Relaxed point defects in NbSCl (P63mc)

Each is one defect in a periodic cell, named by the atoms that it adds and removes. Nearby atoms may have rearranged, and its site needn't be the most stable one. Unless it was free, the lattice is the bulk crystal's, which may come from another functional.

S in place of one Nb atom (Cl18Nb17S19, charge -1), loosely relaxed in r2SCAN+rVV10:
54
Lattice="9.8147 0 0 4.9074 8.4998 0 0 0 12.5923" pbc="T T T"
Cl 4.881 0.95 1.435
Cl 8.046 0.853 1.366
Cl 9.827 3.902 1.424
Cl 4.95 6.596 1.447
Cl 11.439 6.617 1.4
Cl 1.624 0.946 1.508
Cl 3.284 3.757 1.454
Cl 6.584 3.769 1.463
Cl 8.163 6.62 1.474
Nb 6.524 1.836 3.134
Nb 4.911 4.697 3.148
Nb 11.466 4.778 3.143
Nb 13.053 7.496 3.12
Nb 9.812 7.556 3.131
Nb 3.254 1.865 3.168
Nb 8.212 4.729 3.153
Nb 6.543 7.578 3.172
S 9.267 2.123 3.806
S 4.906 0.937 4.723
S 3.281 3.778 4.716
S 6.547 3.765 4.724
S 4.911 6.594 4.703
S 8.184 6.615 4.708
S 8.033 0.766 4.786
S 1.698 0.903 4.751
S 9.896 3.983 4.792
S 11.437 6.641 4.751
Cl 3.269 1.886 7.712
Cl 6.538 1.888 7.715
Cl 9.81 1.888 7.71
Cl 4.906 4.719 7.71
Cl 8.175 4.722 7.714
Cl 11.451 4.723 7.717
Cl 6.541 7.554 7.712
Cl 9.811 7.555 7.713
Cl 13.085 7.551 7.719
Nb 1.641 0.95 9.406
Nb 4.911 0.95 9.407
Nb 8.185 0.951 9.41
Nb 3.28 3.782 9.406
Nb 6.549 3.784 9.406
Nb 9.82 3.784 9.408
Nb 4.918 6.615 9.406
Nb 8.184 6.618 9.406
Nb 11.455 6.617 9.408
S 3.273 1.892 10.981
S 6.545 1.895 10.979
S 9.819 1.893 10.983
S 4.913 4.724 10.982
S 8.181 4.727 10.98
S 11.457 4.725 10.979
S 6.548 7.56 10.982
S 9.816 7.559 10.982
S 13.094 7.557 10.979

S in place of one Cl atom (Cl17Nb18S19, charge -1), relaxed in r2SCAN+rVV10:
54
Lattice="9.8147 0 0 4.9074 8.4998 0 0 0 12.5923" pbc="T T T"
Cl 1.638 0.944 1.423
Cl 4.911 0.943 1.42
Cl 8.182 0.944 1.423
Cl 3.274 3.778 1.42
Cl 6.547 3.777 1.42
Cl 9.818 3.777 1.422
Cl 4.911 6.611 1.422
Cl 8.182 6.61 1.421
Cl 11.454 6.61 1.421
Nb 3.267 1.88 3.113
Nb 6.538 1.88 3.113
Nb 9.81 1.88 3.116
Nb 4.903 4.713 3.112
Nb 8.174 4.712 3.114
Nb 11.446 4.712 3.114
Nb 6.539 7.546 3.114
Nb 9.81 7.546 3.114
Nb 13.082 7.546 3.114
S 1.634 0.937 4.689
S 4.905 0.937 4.688
S 8.176 0.937 4.689
S 3.27 3.77 4.688
S 6.54 3.77 4.688
S 9.812 3.77 4.689
S 4.905 6.603 4.688
S 8.177 6.603 4.689
S 11.448 6.603 4.689
Cl 3.277 1.872 7.746
Cl 6.545 1.872 7.746
Cl 4.91 4.706 7.744
Cl 11.454 4.709 7.747
Cl 9.818 7.54 7.746
Cl 13.087 7.538 7.747
S 9.819 1.875 7.843
Cl 8.183 4.709 7.752
Cl 6.549 7.537 7.752
Nb 1.629 0.948 9.436
Nb 4.92 0.937 9.444
Nb 8.21 0.947 9.439
Nb 9.828 3.747 9.438
Nb 3.287 3.77 9.444
Nb 6.55 3.769 9.445
Nb 4.917 6.598 9.445
Nb 8.191 6.602 9.444
Nb 11.464 6.603 9.444
S 3.285 1.885 11.014
S 6.548 1.884 11.016
S 9.824 1.877 11.046
S 4.915 4.709 11.02
S 8.178 4.708 11.013
S 11.469 4.711 11.014
S 6.545 7.537 11.014
S 9.825 7.545 11.014
S 13.1 7.537 11.016

Cl in place of one Nb atom (Cl19Nb17S18, charge -2), relaxed in r2SCAN+rVV10:
54
Lattice="9.8147 0 0 4.9074 8.4998 0 0 0 12.5923" pbc="T T T"
Cl 1.831 0.688 1.293
Cl 9.693 4.085 1.289
Cl 4.925 0.956 1.449
Cl 8.182 0.946 1.476
Cl 3.18 3.727 1.487
Cl 6.494 3.754 1.495
Cl 4.862 6.576 1.492
Cl 8.172 6.611 1.464
Cl 11.47 6.624 1.455
Nb 9.819 7.558 3.137
Nb 3.21 1.733 3.192
Nb 6.554 1.83 3.18
Nb 4.84 4.678 3.177
Nb 11.284 4.744 3.193
Nb 8.143 4.792 3.203
Nb 6.582 7.483 3.203
Nb 13.044 7.592 3.18
Cl 10.656 2.38 3.362
S 4.913 0.913 4.731
S 8.203 0.956 4.665
S 3.211 3.74 4.746
S 6.501 3.748 4.725
S 4.861 6.584 4.723
S 11.428 6.633 4.73
S 8.226 6.642 4.755
S 1.959 0.549 4.99
S 9.636 4.265 4.995
Cl 3.255 1.877 7.709
Cl 6.526 1.873 7.696
Cl 9.801 1.881 7.696
Cl 4.882 4.707 7.699
Cl 8.142 4.712 7.719
Cl 11.431 4.713 7.708
Cl 6.517 7.529 7.719
Cl 9.79 7.54 7.699
Cl 13.064 7.548 7.694
Nb 1.624 0.936 9.395
Nb 4.896 0.936 9.394
Nb 8.172 0.942 9.392
Nb 3.258 3.772 9.395
Nb 6.523 3.77 9.398
Nb 9.801 3.776 9.395
Nb 4.889 6.6 9.396
Nb 8.164 6.604 9.398
Nb 11.437 6.607 9.394
S 3.26 1.882 10.967
S 6.532 1.878 10.969
S 9.803 1.884 10.971
S 4.888 4.713 10.976
S 8.156 4.713 10.967
S 11.438 4.718 10.967
S 6.522 7.541 10.967
S 9.802 7.547 10.973
S 13.071 7.552 10.969

Cl in place of one Nb atom (Cl19Nb17S18, charge -1, atomic moments summing to 0.8 μB), relaxed in r2SCAN+rVV10:
54
Lattice="9.8147 0 0 4.9074 8.4998 0 0 0 12.5923" pbc="T T T"
Cl 1.824 0.698 1.298
Cl 9.697 4.068 1.307
Cl 4.926 0.956 1.439
Cl 11.469 6.624 1.444
Cl 8.167 0.937 1.466
Cl 3.195 3.736 1.474
Cl 6.505 3.746 1.488
Cl 4.858 6.588 1.483
Cl 8.171 6.61 1.453
Nb 9.824 7.562 3.113
Nb 3.226 1.747 3.164
Nb 6.551 1.816 3.172
Nb 4.852 4.685 3.157
Nb 8.169 4.785 3.188
Nb 11.306 4.752 3.171
Nb 6.584 7.509 3.183
Nb 13.033 7.593 3.17
Cl 10.691 2.393 3.381
S 4.906 0.91 4.715
S 8.193 0.955 4.667
S 3.231 3.75 4.731
S 6.508 3.75 4.71
S 4.865 6.59 4.708
S 8.219 6.637 4.716
S 11.424 6.632 4.717
S 1.927 0.548 4.94
S 9.627 4.238 4.951
Cl 3.252 1.877 7.723
Cl 6.522 1.872 7.711
Cl 9.798 1.88 7.71
Cl 4.881 4.707 7.713
Cl 8.14 4.711 7.732
Cl 11.43 4.711 7.722
Cl 6.515 7.529 7.732
Cl 9.788 7.54 7.715
Cl 13.062 7.546 7.709
Nb 1.621 0.937 9.41
Nb 4.894 0.937 9.409
Nb 8.168 0.94 9.406
Nb 3.256 3.772 9.409
Nb 6.521 3.769 9.411
Nb 9.798 3.773 9.41
Nb 4.886 6.6 9.409
Nb 8.162 6.603 9.414
Nb 11.436 6.606 9.408
S 3.256 1.881 10.981
S 6.529 1.878 10.983
S 9.798 1.882 10.986
S 4.886 4.712 10.99
S 8.153 4.711 10.981
S 11.435 4.715 10.981
S 6.519 7.54 10.98
S 9.798 7.546 10.987
S 13.069 7.55 10.981

Cl in place of one Nb atom (Cl19Nb17S18, charge +1, atomic moments summing to 0.8 μB), relaxed in r2SCAN+rVV10:
54
Lattice="9.8147 0 0 4.9074 8.4998 0 0 0 12.5923" pbc="T T T"
Cl 4.895 0.919 1.317
Cl 6.528 3.832 1.349
Cl 3.237 3.815 1.361
Cl 9.792 3.868 1.351
Cl 8.118 6.651 1.401
Cl 11.474 6.651 1.371
Cl 1.672 0.955 1.514
Cl 8.131 0.973 1.515
Cl 4.899 6.717 1.469
Nb 6.422 1.897 3.033
Nb 4.874 4.729 3.044
Nb 11.368 4.749 3.047
Nb 9.802 7.518 3.042
Nb 3.355 1.875 3.052
Nb 8.208 4.739 3.05
Nb 6.59 7.578 3.179
Nb 12.994 7.571 3.155
Cl 9.789 0.928 4.302
S 3.246 3.772 4.598
S 6.521 3.777 4.59
S 9.802 3.826 4.576
S 4.911 0.869 4.708
S 4.873 6.511 4.693
S 8.207 6.549 4.656
S 11.388 6.559 4.653
S 2.236 0.832 4.835
S 7.557 0.846 4.812
Cl 9.813 1.905 7.736
Cl 4.906 4.74 7.746
Cl 8.176 4.737 7.739
Cl 11.449 4.738 7.739
Cl 6.537 7.57 7.745
Cl 9.812 7.577 7.743
Cl 13.088 7.572 7.744
Cl 3.278 1.915 7.76
Cl 6.534 1.916 7.76
Nb 1.643 0.971 9.44
Nb 4.914 0.97 9.447
Nb 8.187 0.972 9.44
Nb 3.279 3.807 9.444
Nb 6.549 3.807 9.444
Nb 9.822 3.802 9.433
Nb 4.914 6.636 9.442
Nb 8.185 6.636 9.434
Nb 11.457 6.636 9.434
S 3.272 1.912 11.015
S 6.549 1.912 11.014
S 9.819 1.911 11.01
S 4.909 4.747 11.015
S 8.186 4.746 11.004
S 11.45 4.746 11.004
S 6.547 7.579 11.008
S 9.817 7.572 11.007
S 13.088 7.578 11.009

Cl in place of one S atom (Cl19Nb18S17, charge -1), relaxed in r2SCAN+rVV10:
54
Lattice="9.8147 0 0 4.9074 8.4998 0 0 0 12.5923" pbc="T T T"
Cl 8.184 0.949 1.447
Cl 3.275 3.785 1.448
Cl 6.549 3.791 1.441
Cl 4.921 6.617 1.44
Cl 1.64 0.947 1.453
Cl 4.913 0.954 1.458
Cl 9.816 3.784 1.45
Cl 8.188 6.615 1.451
Cl 11.461 6.614 1.454
Nb 4.904 4.725 3.145
Nb 8.17 4.72 3.147
Nb 11.445 4.715 3.15
Nb 6.541 7.544 3.148
Nb 3.264 1.884 3.155
Nb 6.539 1.89 3.16
Nb 9.805 1.881 3.155
Nb 9.811 7.547 3.154
Nb 13.092 7.547 3.155
S 1.631 0.939 4.728
S 4.903 0.94 4.728
S 8.171 0.938 4.732
S 3.269 3.777 4.722
S 6.536 3.779 4.723
S 9.809 3.774 4.725
S 4.905 6.608 4.727
S 8.178 6.608 4.724
S 11.448 6.607 4.724
Cl 8.13 4.72 7.713
Cl 11.4 4.73 7.748
Cl 6.511 7.505 7.693
Cl 9.779 7.535 7.718
Cl 13.062 7.541 7.728
Cl 3.265 1.858 7.753
Cl 6.538 1.88 7.751
Cl 9.818 1.875 7.81
Cl 4.854 4.692 7.755
Nb 4.899 6.604 9.434
Nb 8.133 6.604 9.44
Nb 11.435 6.633 9.445
Nb 1.693 0.867 9.476
Nb 4.921 0.939 9.462
Nb 8.179 0.93 9.469
Nb 3.24 3.78 9.485
Nb 6.533 3.807 9.456
Nb 9.764 3.869 9.474
S 3.294 1.9 11.032
S 6.559 1.908 11.027
S 4.891 4.731 11.031
S 11.443 4.755 11.031
S 9.794 7.556 11.021
S 13.086 7.558 11.025
Cl 9.859 1.925 11.098
S 8.151 4.747 11.058
S 6.523 7.534 11.05

Cl in place of one S atom (Cl39Nb38S37, charge +1), relaxed in r2SCAN+rVV10:
114
Lattice="-3.2716 -5.6665 12.5923 -11.4505 -8.4998 0 1.6358 -14.1664 0" pbc="T T T"
Cl -8.185 -21.723 1.424
Cl -9.82 -18.889 1.427
Cl -6.55 -18.888 1.428
Cl -8.186 -16.057 1.43
Cl -4.915 -16.057 1.431
Cl -1.644 -16.056 1.427
Cl -9.82 -13.224 1.428
Cl -6.55 -13.225 1.431
Cl -3.28 -13.225 1.429
Cl -0.006 -13.223 1.424
Cl -11.457 -10.39 1.424
Cl -8.185 -10.392 1.426
Cl -4.915 -10.393 1.427
Cl -1.642 -10.391 1.425
Cl -6.55 -7.557 1.425
Cl -3.278 -7.557 1.425
Cl -0.006 -7.556 1.426
Cl -4.915 -4.722 1.427
Cl -1.643 -4.723 1.425
Nb -9.82 -20.778 3.119
Nb -6.549 -20.779 3.121
Nb -8.185 -17.944 3.124
Nb -4.913 -17.945 3.125
Nb -9.821 -15.111 3.125
Nb -6.55 -15.112 3.129
Nb -3.279 -15.113 3.125
Nb -0.006 -15.111 3.12
Nb -11.458 -12.277 3.121
Nb -8.186 -12.278 3.125
Nb -4.915 -12.28 3.125
Nb -1.641 -12.279 3.121
Nb -9.821 -9.446 3.12
Nb -6.549 -9.445 3.121
Nb -3.278 -9.446 3.12
Nb -0.006 -9.445 3.121
Nb -4.914 -6.612 3.12
Nb -1.642 -6.611 3.12
Nb -3.278 -3.778 3.121
S -8.186 -21.724 4.693
S -9.822 -18.893 4.695
S -6.55 -18.893 4.698
S -3.277 -18.892 4.696
S -11.459 -16.057 4.695
S -8.188 -16.058 4.702
S -4.913 -16.058 4.702
S -1.64 -16.057 4.695
S -9.824 -13.221 4.697
S -6.55 -13.222 4.702
S -3.275 -13.222 4.698
S -0.004 -13.223 4.694
S -11.457 -10.389 4.694
S -8.186 -10.389 4.695
S -4.913 -10.389 4.695
S -1.641 -10.39 4.694
S -6.549 -7.558 4.694
S -3.278 -7.557 4.693
S -1.643 -4.723 4.694
Cl -11.466 -23.608 7.702
Cl -9.825 -20.776 7.74
Cl -6.552 -20.78 7.702
Cl -11.457 -17.939 7.702
Cl -8.193 -17.938 7.701
Cl -4.919 -17.943 7.711
Cl -1.649 -17.942 7.712
Cl -9.825 -15.106 7.711
Cl -6.555 -15.109 7.712
Cl -3.285 -15.111 7.711
Cl -11.461 -12.274 7.711
Cl -8.19 -12.275 7.713
Cl -4.918 -12.276 7.712
Cl -1.647 -12.281 7.702
Cl -9.821 -9.441 7.703
Cl -6.551 -9.444 7.711
Cl -3.281 -9.444 7.711
Cl -4.918 -6.61 7.712
Cl -1.645 -6.608 7.712
Nb -9.826 -24.548 9.396
Nb -11.489 -21.738 9.39
Nb -8.162 -21.736 9.391
Nb -13.092 -18.891 9.395
Nb -9.824 -18.858 9.391
Nb -6.559 -18.891 9.395
Nb -3.284 -18.889 9.402
Nb -11.462 -16.056 9.402
Nb -8.191 -16.057 9.403
Nb -4.92 -16.055 9.403
Nb -1.645 -16.053 9.402
Nb -13.098 -13.22 9.402
Nb -9.826 -13.221 9.403
Nb -6.555 -13.222 9.404
Nb -3.281 -13.22 9.402
Nb -8.191 -10.387 9.403
Nb -4.918 -10.388 9.402
Nb -6.556 -7.554 9.402
Nb -3.282 -7.555 9.402
S -11.463 -23.608 10.976
S -8.188 -23.607 10.976
S -13.096 -20.779 10.976
Cl -9.826 -20.777 11.025
S -6.553 -20.778 10.975
S -11.459 -17.942 10.974
S -8.191 -17.942 10.976
S -4.925 -17.946 10.973
S -1.649 -17.942 10.974
S -13.096 -15.108 10.974
S -9.826 -15.108 10.976
S -6.556 -15.11 10.976
S -3.284 -15.11 10.975
S -11.462 -12.268 10.973
S -8.19 -12.275 10.976
S -4.917 -12.277 10.975
S -6.552 -9.443 10.976
S -3.276 -9.447 10.972
S -4.918 -6.612 10.974
